Relaxed crystal structures

Li4Ni5O10 (P-1), relaxed in r2SCAN:
{"group": "P-1", "cell": {"a": 5.023, "b": 5.759, "c": 6.345, "alpha": 104.64, "beta": 96.67, "gamma": 107.57}, "sites": [["Li", "2i", 0.1949, 0.885, 0.389], ["Li", "2i", 0.4006, 0.307, 0.8113], ["Ni", "1a", 0, 0, 0], ["Ni", "2i", 0.2031, 0.4029, 0.3993], ["Ni", "2i", 0.3951, 0.7971, 0.7976], ["O", "2i", 0.1022, 0.9181, 0.7021], ["O", "2i", 0.1232, 0.4658, 0.6823], ["O", "2i", 0.3238, 0.3354, 0.1265], ["O", "2i", 0.3306, 0.8751, 0.0907], ["O", "2i", 0.4795, 0.7366, 0.5125]]}

Rb8Co3O8 (C2/m), relaxed in r2SCAN:
{"group": "C2/m", "cell": {"a": 20.202, "b": 5.686, "c": 8.158, "beta": 107.68}, "sites": [["Rb", "4i", 0.1071, 0, 0.449], ["Rb", "4i", 0.171, 0, 0.9627], ["Rb", "4i", 0.3033, 0, 0.7079], ["Rb", "4i", 0.4717, 0, 0.258], ["Co", "2a", 0, 0, 0], ["Co", "4i", 0.3127, 0, 0.3033], ["O", "4i", 0.0197, 0, 0.8114], ["O", "4i", 0.2292, 0, 0.3293], ["O", "4i", 0.322, 0, 0.096], ["O", "4i", 0.388, 0, 0.4845]]}

Rb8Co3O8 (I-4), relaxed in r2SCAN:
{"group": "I-4", "cell": {"a": 8.593, "c": 10.823}, "sites": [["Rb", "8g", 0.9549, 0.3085, 0.1207], ["Rb", "8g", 0.2787, 0.0341, 0.3987], ["Co", "2a", 0, 0, 0], ["Co", "4e", 0, 0, 0.2564], ["O", "8g", 0.1625, -0.0065, 0.1261], ["O", "8g", 0.9978, 0.1812, 0.3444]]}
